Relaxed structures from a DFT study of Ga on Hf's site near the interface of amorphous HfO2 on amorphous InGaZn4O7

They can include metastable forms and reference structures, such as a clean host or a free molecule. Learned potentials proposed many of the starting structures, and made any amorphous part.

A periodic cell (Ga12Hf39In11O157Zn44, charge -1), relaxed in HSE06:
263
Lattice="11 0 0 0 11 0 0 0 26.5684" pbc="T T T"
O 4.41 8.656 0.134
O 2.964 6.548 0.621
O 10.979 7.172 0.629
In 1.411 2.583 0.846
O 6.81 9 0.872
O 9.715 9.544 0.899
Zn 0.181 10.816 1.039
Zn 7.337 7.12 1.111
O 6.156 5.569 1.315
Zn 2.833 8.425 1.348
Zn 5.891 1.825 1.384
O 5.148 0.012 1.504
O 1.346 4.544 1.485
O 1.842 9.996 1.596
In 7.985 10.554 1.555
Zn 4.39 6.053 1.916
O 10.848 1.62 2.02
Zn 3.313 0.115 2.176
Zn 10.181 7.962 2.226
O 7.798 1.461 2.304
Zn 5.551 9.198 2.424
O 2.599 1.913 2.466
O 5.381 3.245 2.578
O 8.876 4.138 2.702
Zn 6.893 4.391 2.701
Ga 9.288 2.379 2.773
O 8.43 7.26 2.796
O 4.264 7.861 2.814
Zn 1.485 5.212 3.239
O 3.467 5.484 3.63
O 7.055 9.97 3.556
Zn 0.982 1.871 3.718
In 3.723 3.242 3.724
O 0.106 6.495 3.723
O 10.28 9.162 3.952
O 3.983 10.599 4.016
In 9.027 5.712 4.138
Zn 5.783 0.235 4.381
Zn 8.197 8.662 4.407
O 9.954 1.88 4.502
O 1.727 3.553 4.45
Ga 3.723 7.162 4.483
O 7.064 4.894 4.627
O 2.215 8.34 4.646
Zn 10.144 10.942 4.729
Ga 0.421 7.94 4.815
O 4.996 2.093 5.036
O 1.278 0.319 5.102
Ga 2.74 10.05 5.18
Zn 6.339 3.381 5.497
O 8.257 7.201 5.682
O 5.053 7.42 5.701
Zn 0.984 4.654 5.94
O 9.989 4.944 5.881
Zn 9.537 3.046 6.103
Zn 6.51 6.157 6.096
O 8.912 10.448 6.132
O 6.023 10.868 6.371
O 2.239 6.009 6.455
O 0.041 7.929 6.599
Ga 1.184 1.341 6.666
O 7.748 2.431 6.746
Zn 4.655 1.297 6.761
Zn 5.357 9.01 6.779
O 0.415 2.96 6.941
O 5.355 4.532 6.906
O 3.356 9.602 6.883
Ga 7.679 0.522 6.955
In 9.443 6.561 7.337
O 2.844 1.172 7.437
Zn 10.159 9.561 7.382
Zn 3.68 5.264 7.498
O 0.167 0.241 7.737
Zn 1.876 7.52 7.673
O 7.63 5.527 8.011
In 6.577 3.659 8.43
O 6.343 8.344 8.374
O 5.255 2.012 8.492
Ga 2.663 10.437 8.472
Zn 0.646 3.884 8.728
O 10.689 5.58 8.746
O 7.713 0.253 8.758
O 9.395 8.378 8.771
O 2.609 4.109 8.928
O 3.508 6.867 8.898
O 1.491 9.035 8.858
Zn 3.328 2.324 9.215
Ga 0.262 0.899 9.462
Zn 4.636 8.336 9.486
Zn 5.738 0.528 9.617
In 6.747 6.447 9.639
O 4.199 10.232 9.603
O 10.699 2.569 9.808
In 7.709 9.33 9.815
O 2.055 0.725 9.852
O 5.371 4.873 10.037
In 10.963 8.922 10.318
Zn 8.255 1.336 10.439
O 7.381 3.108 10.396
O 10.137 10.845 10.397
In 3.322 5.472 10.46
Ga 10.282 5.914 10.482
O 8.438 6.11 10.898
O 6.06 7.966 10.876
O 4.098 2.051 11.035
O 0.524 7.109 11.102
O 6.897 10.963 11.086
Zn 5.587 3.317 11.361
O 8.934 8.85 11.498
In 3.341 10.934 11.534
Zn 8.428 4.256 11.635
O 10.429 4.538 11.716
Zn 10.763 2.611 11.766
O 1.611 9.751 11.933
O 2.299 4.559 12.051
O 3.73 6.856 12.095
Zn 2.075 7.91 12.229
O 9.082 1.573 12.287
Zn 9.435 10.599 12.251
Zn 2.747 2.635 12.38
Zn 8.325 7.384 12.59
Ga 5.175 7.91 12.602
O 4.716 9.693 12.597
O 1.023 1.788 12.931
Zn 6.375 10.752 12.94
Zn 0.547 5.425 13.105
O 5.156 3.984 13.152
O 3.71 0.884 13.437
O 6.56 7.005 13.437
O 8.184 4.077 13.546
Zn 3.498 5.1 13.556
Zn 1.083 10.79 13.7
O 6.552 1.594 13.765
O 1.43 7.061 13.827
Ga 8.278 2.257 13.861
O 9.585 6.645 13.91
O 10.226 9.93 13.871
Zn 6.503 5.057 13.976
O 7.205 9.584 14.259
O 2.939 3.147 14.383
Zn 10.813 8.097 14.351
Hf 4.8 2.192 14.638
O 10.918 4.226 14.638
Zn 4.059 10.204 14.628
O 4.525 8.157 14.748
Hf 1.11 2.617 14.943
O 2.192 9.611 14.897
O 9.343 1.508 15.163
Hf 9.308 5.252 15.394
O 3.163 5.686 15.361
Hf 8.76 10.315 15.357
O 1.038 0.772 15.542
Hf 2.603 7.626 15.548
O 7.291 5.868 15.603
Hf 6.489 7.818 15.561
O 4.764 0.672 15.991
O 5.097 3.713 15.997
O 8.47 8.349 16.111
O 8.222 3.738 16.212
O 0.664 7.893 16.199
O 7.557 0.449 16.522
O 10.281 9.985 16.606
O 1.781 3.236 16.753
Hf 1.343 10.252 16.894
Hf 3.373 4.504 17.007
O 5.487 6.63 17.038
O 5.882 9.139 17.003
Hf 8.732 2.049 17.212
O 9.853 6.042 17.168
O 2.952 8.847 17.206
Hf 6.6 4.697 17.357
Hf 10.052 8.06 17.423
Hf 5.858 0.089 17.654
O 3.032 6.276 17.968
O 1.894 0.716 18.091
O 10.235 3.49 18.062
O 7.178 2.783 18.246
Hf 4.501 7.961 18.237
O 10.138 1.013 18.295
O 4.855 4.27 18.443
Hf 0.893 2.345 18.556
O 7.697 5.674 18.701
O 0.355 9.283 18.661
O 8.778 8.673 18.929
O 7.48 0.256 18.999
O 4.763 9.918 18.973
O 2.321 3.878 19.092
O 5.068 1.511 19.205
Hf 9.534 5.024 19.253
O 0.584 6.713 19.566
Hf 9.373 10.617 19.591
Ga 2.246 5.859 19.671
O 5.744 7.463 19.831
Hf 4.131 3.27 20.051
Hf 7.138 1.963 20.262
O 8.541 3.543 20.312
O 3.03 7.666 20.262
Hf 7.699 7.77 20.364
Hf 1.113 8.637 20.376
O 0.548 1.999 20.54
Hf 4.32 10.992 20.547
O 2.389 10.276 20.572
O 8.917 1.091 20.859
O 10.69 4.534 20.909
O 9.013 6.435 20.861
O 3.479 5.122 21.041
O 10.883 10.298 21.037
O 3.254 1.692 21.104
O 5.841 3.423 21.087
O 8.352 9.533 21.315
O 6.12 0.538 21.438
Hf 9.886 2.722 21.643
Hf 4.686 7.438 21.629
Hf 1.529 0.688 21.79
O 4.707 9.48 21.898
O 10.893 8.007 22.129
O 6.704 8.012 22.2
Hf 10.262 5.837 22.39
O 1.331 6.025 22.459
O 5.656 5.897 22.609
O 7.845 2.57 22.678
Hf 6.557 10.084 22.752
Hf 6.505 4.109 22.935
Hf 9.887 9.887 22.863
O 10.823 1.136 22.966
O 1.748 3.368 23.031
Hf 2.925 4.838 23.043
O 1.606 9.747 22.998
O 10.266 3.917 23.308
O 8.23 5.537 23.346
O 3.481 7.331 23.287
O 4.598 3.542 23.604
Hf 1.425 7.747 23.566
O 8.271 10.921 23.571
O 2.357 1.044 23.727
O 8.787 8.348 23.882
Hf 7.128 7.093 24.104
O 5.724 0.602 24.22
Hf 0.546 2.518 24.478
O 5.973 8.892 24.506
O 10.947 6.733 24.645
Hf 7.749 1.551 24.652
O 10.825 9.614 24.738
Hf 4.023 1.964 24.818
O 7.189 3.637 24.947
Zn 9.139 4.158 24.948
O 2.5 5.727 24.876
Hf 1.845 10.495 24.955
O 9.528 2.108 25.141
O 5.598 6.155 25.239
O 2.197 8.498 25.311
Hf 3.931 7.238 25.407
O 2.392 2.898 25.625
O 3.656 0.078 25.729
Hf 9.823 8.118 25.711
O 0.014 4.099 25.822
O 8.202 6.942 25.929
O 0.81 0.891 26.039
Hf 5.539 10.233 26.039
Zn 5.902 4.444 26.233
O 7.253 0.444 26.322
O 5.123 2.639 26.333
Hf 1.101 5.703 26.399

A periodic cell (Ga11Hf40In11O157Zn44), relaxed in r2SCAN:
263
Lattice="11 0 0 0 11 0 0 0 26.5684" pbc="T T T"
O 4.35 8.631 0.319
O 10.897 7.06 0.537
O 2.946 6.522 0.688
In 1.42 2.514 0.85
O 9.711 9.446 0.854
O 6.767 8.909 0.951
Zn 0.158 10.744 1.036
Zn 7.335 7.056 1.124
O 6.138 5.517 1.24
Zn 5.93 1.728 1.446
O 1.379 4.485 1.498
O 5.126 10.944 1.54
Zn 2.813 8.333 1.606
O 1.806 9.917 1.629
In 8.008 10.421 1.661
O 10.837 1.543 2.009
Zn 4.416 5.983 1.972
Zn 3.293 0.036 2.184
Zn 10.175 7.897 2.179
O 7.794 1.369 2.37
O 2.601 1.837 2.473
O 5.385 3.222 2.512
Zn 5.511 9.094 2.526
O 8.89 4.088 2.645
Zn 6.91 4.351 2.647
Ga 9.287 2.324 2.781
O 8.433 7.212 2.76
O 4.245 7.742 2.944
Zn 1.488 5.16 3.251
O 3.475 5.371 3.623
O 0.121 6.497 3.641
O 7.034 9.898 3.6
Zn 0.98 1.818 3.71
In 3.74 3.181 3.709
O 10.24 9.158 3.91
O 3.997 10.564 4.026
In 9.049 5.681 4.102
Zn 5.802 0.22 4.369
O 1.725 3.495 4.45
O 9.976 1.863 4.512
Zn 8.226 8.699 4.517
O 7.088 4.875 4.57
Ga 3.61 6.995 4.648
O 2.186 8.338 4.563
Zn 10.161 10.925 4.737
Ga 0.401 7.946 4.761
O 5.056 2.046 4.994
O 1.268 0.278 5.096
Ga 2.736 10.009 5.168
Zn 6.394 3.349 5.441
O 8.29 7.171 5.666
O 5.044 7.351 5.755
Zn 1.062 4.671 5.912
O 10.062 4.953 5.85
Zn 9.583 3.057 6.101
Zn 6.55 6.132 6.071
O 8.899 10.366 6.105
O 2.397 6.098 6.209
O 6.027 10.823 6.368
Ga 1.196 1.349 6.638
O 0.103 7.935 6.572
Zn 4.697 1.283 6.732
O 7.792 2.413 6.699
Zn 5.376 8.972 6.748
O 5.4 4.507 6.828
Ga 7.699 0.494 6.942
O 0.469 2.993 6.925
O 3.288 9.471 6.884
In 9.489 6.573 7.328
O 2.873 1.119 7.38
Zn 3.76 5.315 7.388
Zn 10.219 9.57 7.393
Zn 2.01 7.691 7.523
O 0.095 0.322 7.707
O 7.665 5.533 7.97
O 6.376 8.346 8.35
O 5.287 2.029 8.425
In 6.63 3.663 8.38
Ga 2.672 10.459 8.464
Zn 0.677 3.896 8.709
O 10.725 5.584 8.737
O 7.743 0.292 8.75
O 2.648 4.141 8.759
O 3.519 6.923 8.76
O 9.413 8.392 8.761
O 1.447 9.104 8.831
Zn 3.354 2.364 9.141
Ga 0.247 0.95 9.446
Zn 4.657 8.364 9.448
In 6.771 6.486 9.603
O 4.204 10.248 9.58
Zn 5.699 0.644 9.705
O 2.053 0.792 9.817
O 10.728 2.633 9.835
In 7.711 9.382 9.799
O 5.384 4.904 9.966
In 3.321 5.511 10.31
In 10.952 8.959 10.33
Zn 8.304 1.368 10.425
O 7.42 3.139 10.375
O 10.114 10.904 10.392
Ga 10.295 5.933 10.467
O 4.206 1.998 10.906
O 8.445 6.139 10.886
O 6.057 8.022 10.867
O 6.914 0.014 11.091
O 0.535 7.129 11.106
Zn 5.619 3.345 11.289
O 8.936 8.895 11.51
In 3.322 10.966 11.5
Zn 8.42 4.288 11.654
Zn 10.831 2.682 11.794
O 10.432 4.592 11.751
O 2.403 4.465 11.877
O 1.57 9.814 11.927
O 3.699 6.935 11.982
Zn 2.046 7.972 12.235
O 9.133 1.64 12.297
Zn 9.424 10.653 12.256
Zn 2.848 2.639 12.354
Zn 8.265 7.421 12.563
Ga 5.15 7.974 12.589
O 4.69 9.776 12.62
Zn 6.4 10.778 12.936
O 1.081 1.908 13.013
O 5.121 3.947 13.065
Zn 0.361 5.61 13.154
Zn 3.543 5.231 13.253
O 3.699 1.079 13.363
O 6.506 7.002 13.414
O 8.146 4.122 13.573
Zn 1.071 10.894 13.721
O 6.593 1.605 13.761
O 1.38 7.137 13.836
Ga 8.312 2.291 13.872
O 9.584 6.71 13.856
O 10.208 10.041 13.905
Zn 6.392 5.035 14.031
O 7.188 9.593 14.252
Zn 10.773 8.206 14.369
Hf 4.851 2.237 14.626
O 10.905 4.292 14.634
Zn 4.046 10.247 14.637
O 3.002 3.249 14.737
O 4.52 8.248 14.75
O 2.175 9.726 14.884
Hf 1.119 2.723 15.012
O 3.351 5.808 15
O 9.35 1.604 15.229
Hf 9.247 5.283 15.324
Hf 8.732 10.37 15.385
Hf 6.499 7.865 15.536
O 1.011 0.891 15.611
O 7.271 5.919 15.583
Hf 2.607 7.658 15.552
O 5.294 3.836 15.884
O 4.729 0.696 15.951
O 8.466 8.389 16.094
O 0.647 8.062 16.182
O 8.214 3.811 16.297
O 7.471 0.558 16.466
Hf 3.398 4.638 16.633
O 10.201 10.095 16.688
O 1.669 3.468 16.904
Hf 1.325 10.345 16.903
O 9.841 6.072 17.048
O 5.851 9.144 16.985
O 5.521 6.643 17.07
O 2.957 9.046 17.188
Hf 8.663 2.104 17.265
O 2.943 6.503 17.328
Hf 6.586 4.823 17.374
Hf 10.095 8.092 17.465
Hf 5.804 0.045 17.601
O 1.874 0.821 18.15
Hf 4.348 7.93 18.198
O 10.133 1.113 18.327
O 10.099 3.591 18.305
O 4.666 4.339 18.307
O 7.184 2.948 18.391
Hf 0.834 2.432 18.559
O 7.739 5.856 18.72
O 0.351 9.448 18.66
O 7.475 0.312 18.896
O 8.682 8.768 18.877
O 4.754 9.881 18.989
O 5.019 1.485 19.146
Hf 9.645 5.389 19.136
O 10.937 7.01 19.218
O 2.142 3.727 19.483
Hf 9.38 10.619 19.514
O 5.671 7.423 19.786
Hf 4.104 3.242 19.917
O 3.01 7.7 20.141
Hf 7.034 1.928 20.2
Hf 7.61 7.816 20.283
Hf 1.086 8.519 20.254
O 2.313 10.226 20.53
Hf 4.229 10.968 20.51
O 8.876 1.165 20.741
O 0.526 2.221 20.778
O 10.525 4.623 20.914
O 8.885 6.529 20.95
O 8.105 3.697 20.976
O 10.826 10.296 21.03
O 3.153 1.658 21.09
O 5.692 3.257 21.088
O 8.272 9.569 21.303
O 6.076 0.473 21.392
Hf 1.499 4.173 21.396
O 3.482 4.813 21.37
Hf 4.583 7.479 21.513
Hf 1.466 0.572 21.79
Hf 9.666 2.674 21.771
O 4.598 9.469 21.908
O 10.924 7.99 22.078
O 6.595 7.989 22.197
O 1.218 5.965 22.293
Hf 10.039 6.026 22.529
O 5.617 5.749 22.578
Hf 6.798 3.966 22.695
Hf 9.813 9.788 22.823
Hf 6.483 10.087 22.756
O 7.878 2.262 22.936
O 10.78 1.069 22.995
O 1.664 9.656 23.007
O 2.09 3.524 23.188
O 3.513 7.19 23.244
O 10.426 3.862 23.305
O 8.198 5.415 23.346
Hf 3.727 4.925 23.402
Hf 1.472 7.618 23.51
O 2.278 1.023 23.719
O 4.942 3.339 23.681
O 8.829 8.029 23.679
O 8.225 10.697 23.72
Hf 6.977 6.974 24.025
O 5.744 0.421 24.257
Hf 0.659 2.436 24.47
O 10.915 6.638 24.547
O 5.791 8.649 24.625
O 10.759 9.512 24.698
Hf 7.809 1.444 24.838
Hf 4.093 1.822 24.829
O 2.494 5.754 24.883
Hf 1.814 10.4 24.944
O 7.401 3.587 25.096
Zn 9.28 3.989 25.111
O 5.313 5.872 25.081
O 9.636 1.961 25.196
O 2.179 8.406 25.28
Hf 3.924 7.303 25.514
Hf 9.76 8.009 25.643
O 2.51 2.803 25.66
O 3.646 10.946 25.685
O 0.123 3.984 25.847
O 8.042 6.955 25.85
O 0.851 0.82 26.047
Hf 5.539 10.126 26.133
Zn 5.974 4.31 26.214
O 5.263 2.439 26.299
O 7.266 0.286 26.424
Hf 1.153 5.649 26.429
